Relaxed surfaces of Cu11Au7Si2 (P4/mmm)

Miller indices refer to the conventional cell with roughly a = 4.1 Å, c = 32.8 Å. A slab's termination, or an adsorbate's site, needn't be the most stable one. Unless it was free, the lattice is the bulk crystal's, which may come from another functional.

A (001) slab (14 Au, 22 Cu and 4 Si atoms), relaxed in r2SCAN with the first 28 atoms held:
40
Lattice="4.0902 0 0 0 4.0902 0 0 0 44.8518" pbc="T T F"
Cu 2.045 0 11.588
Cu 0 2.045 11.588
Au 2.045 2.045 13.342
Au 0 0 13.392
Cu 2.045 0 15.146
Cu 0 2.045 15.146
Cu 0 0 16.501
Si 2.045 2.045 16.509
Cu 2.045 0 17.865
Cu 0 2.045 17.865
Au 0 0 19.642
Au 2.045 2.045 19.642
Cu 2.045 0 21.419
Cu 0 2.045 21.419
Cu 0 0 22.783
Si 2.045 2.045 22.775
Cu 2.045 0 24.138
Cu 0 2.045 24.138
Au 0 0 25.892
Au 2.045 2.045 25.942
Cu 2.045 0 27.696
Cu 0 2.045 27.696
Si 0 0 29.038
Cu 2.045 2.045 29.048
Cu 2.045 0 30.4
Cu 0 2.045 30.4
Au 2.045 2.045 32.141
Au 0 0 32.174
Au 0 0 7.14
Au 2.045 2.045 7.15
Cu 2.045 0 8.858
Cu 0 2.045 8.858
Si 0 0 10.262
Cu 2.045 2.045 10.251
Au 2.045 0 34.295
Au 0 2.045 34.295
Cu 0 0 36.035
Cu 2.045 2.045 36.036
Au 2.045 0 37.717
Au 0 2.045 37.717

A (001) slab (14 Au, 22 Cu and 4 Si atoms), relaxed in RPBE with the first 34 atoms held:
40
Lattice="4.1674 0 0 0 4.1674 0 0 0 45.6867" pbc="T T F"
Au 2.084 0 5.872
Au 0 2.084 5.872
Cu 0 0 7.608
Cu 2.084 2.084 7.607
Au 2.084 0 9.398
Au 0 2.084 9.398
Au 0 0 11.551
Au 2.084 2.084 11.589
Cu 2.084 0 13.372
Cu 0 2.084 13.372
Si 0 0 14.776
Cu 2.084 2.084 14.767
Cu 2.084 0 16.16
Cu 0 2.084 16.16
Au 0 0 18.015
Au 2.084 2.084 17.955
Cu 2.084 0 19.81
Cu 0 2.084 19.81
Cu 0 0 21.211
Si 2.084 2.084 21.213
Cu 2.084 0 22.615
Cu 0 2.084 22.615
Au 0 0 24.439
Au 2.084 2.084 24.439
Cu 2.084 0 26.263
Cu 0 2.084 26.263
Cu 0 0 27.667
Si 2.084 2.084 27.665
Cu 2.084 0 29.068
Cu 0 2.084 29.068
Au 0 0 30.863
Au 2.084 2.084 30.923
Cu 2.084 0 32.718
Cu 0 2.084 32.718
Si 0 0 34.099
Cu 2.084 2.084 34.109
Cu 2.084 0 35.547
Cu 0 2.084 35.547
Au 0 0 37.326
Au 2.084 2.084 37.308

A (001) slab with H added as an adsorbate (28 Au, 44 Cu, 1 H and 8 Si atoms), relaxed in RPBE with the first 68 atoms held:
81
Lattice="4.1674 4.1674 0 -4.1674 4.1674 0 0 0 45.6867" pbc="T T F"
Au 0 2.084 5.872
Au -2.084 4.167 5.872
Au 2.084 4.167 5.872
Au 0 6.251 5.872
Cu 0 0 7.608
Cu -2.084 2.084 7.607
Cu 2.084 2.084 7.607
Cu 0 4.167 7.608
Au 0 2.084 9.398
Au -2.084 4.167 9.398
Au 2.084 4.167 9.398
Au 0 6.251 9.398
Au 0 0 11.551
Au -2.084 2.084 11.589
Au 2.084 2.084 11.589
Au 0 4.167 11.551
Cu 0 2.084 13.372
Cu -2.084 4.167 13.372
Cu 2.084 4.167 13.372
Cu 0 6.251 13.372
Si 0 0 14.776
Cu -2.084 2.084 14.767
Cu 2.084 2.084 14.767
Si 0 4.167 14.776
Cu 0 2.084 16.16
Cu -2.084 4.167 16.16
Cu 2.084 4.167 16.16
Cu 0 6.251 16.16
Au 0 0 18.015
Au -2.084 2.084 17.955
Au 2.084 2.084 17.955
Au 0 4.167 18.015
Cu 0 2.084 19.81
Cu -2.084 4.167 19.81
Cu 2.084 4.167 19.81
Cu 0 6.251 19.81
Cu 0 0 21.211
Si -2.084 2.084 21.213
Si 2.084 2.084 21.213
Cu 0 4.167 21.211
Cu 0 2.084 22.615
Cu -2.084 4.167 22.615
Cu 2.084 4.167 22.615
Cu 0 6.251 22.615
Au 0 0 24.439
Au -2.084 2.084 24.439
Au 2.084 2.084 24.439
Au 0 4.167 24.439
Cu 0 2.084 26.263
Cu -2.084 4.167 26.263
Cu 2.084 4.167 26.263
Cu 0 6.251 26.263
Cu 0 0 27.667
Si -2.084 2.084 27.665
Si 2.084 2.084 27.665
Cu 0 4.167 27.667
Cu 0 2.084 29.068
Cu -2.084 4.167 29.068
Cu 2.084 4.167 29.068
Cu 0 6.251 29.068
Au 0 0 30.863
Au -2.084 2.084 30.923
Au 2.084 2.084 30.923
Au 0 4.167 30.863
Cu 0 2.084 32.718
Cu -2.084 4.167 32.718
Cu 2.084 4.167 32.718
Cu 0 6.251 32.718
Si 0.024 0.024 34.094
Cu 2.068 2.068 34.083
Si 0.033 4.2 34.12
Cu 2.049 6.217 34.154
Cu 0.016 2.085 35.526
Cu -2.082 4.183 35.526
Cu 2.172 4.085 35.566
Cu -0.082 6.339 35.566
Au 2.072 6.24 37.22
Au 0.02 4.187 37.257
Au 2.093 2.093 37.449
Au 4.138 4.138 37.484
H 1.026 1.026 38.422

A (001) slab with H added as an adsorbate (28 Au, 44 Cu, 1 H and 8 Si atoms), relaxed in RPBE with the first 72 atoms held:
81
Lattice="4.1674 4.1674 0 -4.1674 4.1674 0 0 0 45.6867" pbc="T T F"
Au 0 0 5.862
Au -2.084 2.084 5.88
Au 2.084 2.084 5.88
Au 0 4.167 5.862
Cu 0 2.084 7.638
Cu -2.084 4.167 7.638
Cu 2.084 4.167 7.638
Cu 0 6.251 7.638
Si 0 0 9.085
Cu -2.084 2.084 9.075
Cu 2.084 2.084 9.075
Si 0 4.167 9.085
Cu 0 2.084 10.469
Cu -2.084 4.167 10.469
Cu 2.084 4.167 10.469
Cu 0 6.251 10.469
Au 0 0 12.323
Au -2.084 2.084 12.263
Au 2.084 2.084 12.263
Au 0 4.167 12.323
Cu 0 2.084 14.119
Cu -2.084 4.167 14.119
Cu 2.084 4.167 14.119
Cu 0 6.251 14.119
Cu 0 0 15.519
Si -2.084 2.084 15.522
Si 2.084 2.084 15.522
Cu 0 4.167 15.519
Cu 0 2.084 16.924
Cu -2.084 4.167 16.924
Cu 2.084 4.167 16.924
Cu 0 6.251 16.924
Au 0 0 18.748
Au -2.084 2.084 18.748
Au 2.084 2.084 18.748
Au 0 4.167 18.748
Cu 0 2.084 20.571
Cu -2.084 4.167 20.571
Cu 2.084 4.167 20.571
Cu 0 6.251 20.571
Cu 0 0 21.976
Si -2.084 2.084 21.973
Si 2.084 2.084 21.973
Cu 0 4.167 21.976
Cu 0 2.084 23.377
Cu -2.084 4.167 23.377
Cu 2.084 4.167 23.377
Cu 0 6.251 23.377
Au 0 0 25.172
Au -2.084 2.084 25.232
Au 2.084 2.084 25.232
Au 0 4.167 25.172
Cu 0 2.084 27.026
Cu -2.084 4.167 27.026
Cu 2.084 4.167 27.026
Cu 0 6.251 27.026
Si 0 0 28.411
Cu -2.084 2.084 28.42
Cu 2.084 2.084 28.42
Si 0 4.167 28.411
Cu 0 2.084 29.814
Cu -2.084 4.167 29.814
Cu 2.084 4.167 29.814
Cu 0 6.251 29.814
Au 0 0 31.635
Au -2.084 2.084 31.598
Au 2.084 2.084 31.598
Au 0 4.167 31.635
Au 0 2.084 33.789
Au -2.084 4.167 33.789
Au 2.084 4.167 33.789
Au 0 6.251 33.789
Cu -0.033 0.033 35.567
Cu -2.047 2.047 35.569
Cu 2.071 2.096 35.566
Cu 0.013 4.155 35.562
Au -2.091 4.156 37.255
Au 0.012 6.258 37.255
Au -0.031 2.049 37.402
Au 2.119 4.199 37.402
H 1.045 3.122 38.316

A (001) slab with H added as an adsorbate (28 Au, 44 Cu, 1 H and 8 Si atoms), relaxed in RPBE with the first 68 atoms held:
81
Lattice="4.1674 4.1674 0 -4.1674 4.1674 0 0 0 45.6867" pbc="T T F"
Au 0 2.084 5.872
Au -2.084 4.167 5.872
Au 2.084 4.167 5.872
Au 0 6.251 5.872
Cu 0 0 7.608
Cu -2.084 2.084 7.607
Cu 2.084 2.084 7.607
Cu 0 4.167 7.608
Au 0 2.084 9.398
Au -2.084 4.167 9.398
Au 2.084 4.167 9.398
Au 0 6.251 9.398
Au 0 0 11.551
Au -2.084 2.084 11.589
Au 2.084 2.084 11.589
Au 0 4.167 11.551
Cu 0 2.084 13.372
Cu -2.084 4.167 13.372
Cu 2.084 4.167 13.372
Cu 0 6.251 13.372
Si 0 0 14.776
Cu -2.084 2.084 14.767
Cu 2.084 2.084 14.767
Si 0 4.167 14.776
Cu 0 2.084 16.16
Cu -2.084 4.167 16.16
Cu 2.084 4.167 16.16
Cu 0 6.251 16.16
Au 0 0 18.015
Au -2.084 2.084 17.955
Au 2.084 2.084 17.955
Au 0 4.167 18.015
Cu 0 2.084 19.81
Cu -2.084 4.167 19.81
Cu 2.084 4.167 19.81
Cu 0 6.251 19.81
Cu 0 0 21.211
Si -2.084 2.084 21.213
Si 2.084 2.084 21.213
Cu 0 4.167 21.211
Cu 0 2.084 22.615
Cu -2.084 4.167 22.615
Cu 2.084 4.167 22.615
Cu 0 6.251 22.615
Au 0 0 24.439
Au -2.084 2.084 24.439
Au 2.084 2.084 24.439
Au 0 4.167 24.439
Cu 0 2.084 26.263
Cu -2.084 4.167 26.263
Cu 2.084 4.167 26.263
Cu 0 6.251 26.263
Cu 0 0 27.667
Si -2.084 2.084 27.665
Si 2.084 2.084 27.665
Cu 0 4.167 27.667
Cu 0 2.084 29.068
Cu -2.084 4.167 29.068
Cu 2.084 4.167 29.068
Cu 0 6.251 29.068
Au 0 0 30.863
Au -2.084 2.084 30.923
Au 2.084 2.084 30.923
Au 0 4.167 30.863
Cu 0 2.084 32.718
Cu -2.084 4.167 32.718
Cu 2.084 4.167 32.718
Cu 0 6.251 32.718
Si 0 4.167 34.048
Cu -2.084 2.084 34.099
Cu 2.084 2.084 34.099
Si 0 0 34.185
Cu 0 2.098 35.513
Cu -2.069 4.167 35.513
Cu 2.069 4.167 35.513
Cu 0 6.237 35.513
Au -2.084 2.084 37.255
Au 2.084 2.084 37.255
Au 0 4.167 37.29
Au 0 0 37.392
H 0 0 39.002

A (001) slab with O added as an adsorbate (28 Au, 44 Cu, 1 O and 8 Si atoms), relaxed in RPBE with the first 68 atoms held:
81
Lattice="4.1674 4.1674 0 -4.1674 4.1674 0 0 0 45.6867" pbc="T T F"
Au 0 2.084 5.872
Au -2.084 4.167 5.872
Au 2.084 4.167 5.872
Au 0 6.251 5.872
Cu 0 0 7.608
Cu -2.084 2.084 7.607
Cu 2.084 2.084 7.607
Cu 0 4.167 7.608
Au 0 2.084 9.398
Au -2.084 4.167 9.398
Au 2.084 4.167 9.398
Au 0 6.251 9.398
Au 0 0 11.551
Au -2.084 2.084 11.589
Au 2.084 2.084 11.589
Au 0 4.167 11.551
Cu 0 2.084 13.372
Cu -2.084 4.167 13.372
Cu 2.084 4.167 13.372
Cu 0 6.251 13.372
Si 0 0 14.776
Cu -2.084 2.084 14.767
Cu 2.084 2.084 14.767
Si 0 4.167 14.776
Cu 0 2.084 16.16
Cu -2.084 4.167 16.16
Cu 2.084 4.167 16.16
Cu 0 6.251 16.16
Au 0 0 18.015
Au -2.084 2.084 17.955
Au 2.084 2.084 17.955
Au 0 4.167 18.015
Cu 0 2.084 19.81
Cu -2.084 4.167 19.81
Cu 2.084 4.167 19.81
Cu 0 6.251 19.81
Cu 0 0 21.211
Si -2.084 2.084 21.213
Si 2.084 2.084 21.213
Cu 0 4.167 21.211
Cu 0 2.084 22.615
Cu -2.084 4.167 22.615
Cu 2.084 4.167 22.615
Cu 0 6.251 22.615
Au 0 0 24.439
Au -2.084 2.084 24.439
Au 2.084 2.084 24.439
Au 0 4.167 24.439
Cu 0 2.084 26.263
Cu -2.084 4.167 26.263
Cu 2.084 4.167 26.263
Cu 0 6.251 26.263
Cu 0 0 27.667
Si -2.084 2.084 27.665
Si 2.084 2.084 27.665
Cu 0 4.167 27.667
Cu 0 2.084 29.068
Cu -2.084 4.167 29.068
Cu 2.084 4.167 29.068
Cu 0 6.251 29.068
Au 0 0 30.863
Au -2.084 2.084 30.923
Au 2.084 2.084 30.923
Au 0 4.167 30.863
Cu 0 2.084 32.718
Cu -2.084 4.167 32.718
Cu 2.084 4.167 32.718
Cu 0 6.251 32.718
Si 0.008 0.008 34.038
Cu 2.069 2.069 34.043
Si 0.019 4.186 34.151
Cu 2.06 6.227 34.162
Cu 0.051 2.009 35.516
Cu 2.192 4.062 35.535
Cu -2.159 4.218 35.516
Cu -0.106 6.36 35.535
Au -0.001 4.166 37.128
Au 2.071 6.238 37.124
Au 2.13 2.13 37.459
Au 4.084 4.084 37.487
O 1.025 1.025 38.772

A (001) slab with O added as an adsorbate (28 Au, 44 Cu, 1 O and 8 Si atoms), relaxed in RPBE with the first 68 atoms held:
81
Lattice="4.1674 4.1674 0 -4.1674 4.1674 0 0 0 45.6867" pbc="T T F"
Au 0 2.084 5.872
Au -2.084 4.167 5.872
Au 2.084 4.167 5.872
Au 0 6.251 5.872
Cu 0 0 7.608
Cu -2.084 2.084 7.607
Cu 2.084 2.084 7.607
Cu 0 4.167 7.608
Au 0 2.084 9.398
Au -2.084 4.167 9.398
Au 2.084 4.167 9.398
Au 0 6.251 9.398
Au 0 0 11.551
Au -2.084 2.084 11.589
Au 2.084 2.084 11.589
Au 0 4.167 11.551
Cu 0 2.084 13.372
Cu -2.084 4.167 13.372
Cu 2.084 4.167 13.372
Cu 0 6.251 13.372
Si 0 0 14.776
Cu -2.084 2.084 14.767
Cu 2.084 2.084 14.767
Si 0 4.167 14.776
Cu 0 2.084 16.16
Cu -2.084 4.167 16.16
Cu 2.084 4.167 16.16
Cu 0 6.251 16.16
Au 0 0 18.015
Au -2.084 2.084 17.955
Au 2.084 2.084 17.955
Au 0 4.167 18.015
Cu 0 2.084 19.81
Cu -2.084 4.167 19.81
Cu 2.084 4.167 19.81
Cu 0 6.251 19.81
Cu 0 0 21.211
Si -2.084 2.084 21.213
Si 2.084 2.084 21.213
Cu 0 4.167 21.211
Cu 0 2.084 22.615
Cu -2.084 4.167 22.615
Cu 2.084 4.167 22.615
Cu 0 6.251 22.615
Au 0 0 24.439
Au -2.084 2.084 24.439
Au 2.084 2.084 24.439
Au 0 4.167 24.439
Cu 0 2.084 26.263
Cu -2.084 4.167 26.263
Cu 2.084 4.167 26.263
Cu 0 6.251 26.263
Cu 0 0 27.667
Si -2.084 2.084 27.665
Si 2.084 2.084 27.665
Cu 0 4.167 27.667
Cu 0 2.084 29.068
Cu -2.084 4.167 29.068
Cu 2.084 4.167 29.068
Cu 0 6.251 29.068
Au 0 0 30.863
Au -2.084 2.084 30.923
Au 2.084 2.084 30.923
Au 0 4.167 30.863
Cu 0 2.084 32.718
Cu -2.084 4.167 32.718
Cu 2.084 4.167 32.718
Cu 0 6.251 32.718
Cu 2.084 2.136 34.115
Si 0.041 4.167 34.1
Si 4.127 4.167 34.1
Cu 2.084 6.199 34.112
Cu -2.084 4.167 35.423
Cu -0.002 2.084 35.527
Cu 0.002 6.251 35.527
Cu 2.084 4.169 35.652
Au 2.084 2.1 37.288
Au 0.02 4.169 37.349
Au 4.148 4.169 37.349
Au 2.084 6.233 37.296
O -2.084 4.152 38.336

A (001) slab with O added as an adsorbate (28 Au, 44 Cu, 1 O and 8 Si atoms), relaxed in RPBE with the first 72 atoms held:
81
Lattice="4.1674 4.1674 0 -4.1674 4.1674 0 0 0 45.6867" pbc="T T F"
Au 0 0 5.862
Au -2.084 2.084 5.88
Au 2.084 2.084 5.88
Au 0 4.167 5.862
Cu 0 2.084 7.638
Cu -2.084 4.167 7.638
Cu 2.084 4.167 7.638
Cu 0 6.251 7.638
Si 0 0 9.085
Cu -2.084 2.084 9.075
Cu 2.084 2.084 9.075
Si 0 4.167 9.085
Cu 0 2.084 10.469
Cu -2.084 4.167 10.469
Cu 2.084 4.167 10.469
Cu 0 6.251 10.469
Au 0 0 12.323
Au -2.084 2.084 12.263
Au 2.084 2.084 12.263
Au 0 4.167 12.323
Cu 0 2.084 14.119
Cu -2.084 4.167 14.119
Cu 2.084 4.167 14.119
Cu 0 6.251 14.119
Cu 0 0 15.519
Si -2.084 2.084 15.522
Si 2.084 2.084 15.522
Cu 0 4.167 15.519
Cu 0 2.084 16.924
Cu -2.084 4.167 16.924
Cu 2.084 4.167 16.924
Cu 0 6.251 16.924
Au 0 0 18.748
Au -2.084 2.084 18.748
Au 2.084 2.084 18.748
Au 0 4.167 18.748
Cu 0 2.084 20.571
Cu -2.084 4.167 20.571
Cu 2.084 4.167 20.571
Cu 0 6.251 20.571
Cu 0 0 21.976
Si -2.084 2.084 21.973
Si 2.084 2.084 21.973
Cu 0 4.167 21.976
Cu 0 2.084 23.377
Cu -2.084 4.167 23.377
Cu 2.084 4.167 23.377
Cu 0 6.251 23.377
Au 0 0 25.172
Au -2.084 2.084 25.232
Au 2.084 2.084 25.232
Au 0 4.167 25.172
Cu 0 2.084 27.026
Cu -2.084 4.167 27.026
Cu 2.084 4.167 27.026
Cu 0 6.251 27.026
Si 0 0 28.411
Cu -2.084 2.084 28.42
Cu 2.084 2.084 28.42
Si 0 4.167 28.411
Cu 0 2.084 29.814
Cu -2.084 4.167 29.814
Cu 2.084 4.167 29.814
Cu 0 6.251 29.814
Au 0 0 31.635
Au -2.084 2.084 31.598
Au 2.084 2.084 31.598
Au 0 4.167 31.635
Au 0 2.084 33.789
Au -2.084 4.167 33.789
Au 2.084 4.167 33.789
Au 0 6.251 33.789
Cu 0.048 0.048 35.577
Cu 2.035 2.035 35.579
Cu -2.015 2.153 35.587
Cu -0.067 4.1 35.585
Au 2.081 4.171 37.191
Au 0.004 6.249 37.191
Au -0.074 2.161 37.478
Au -2.006 4.093 37.478
O 1.036 1.036 38.762
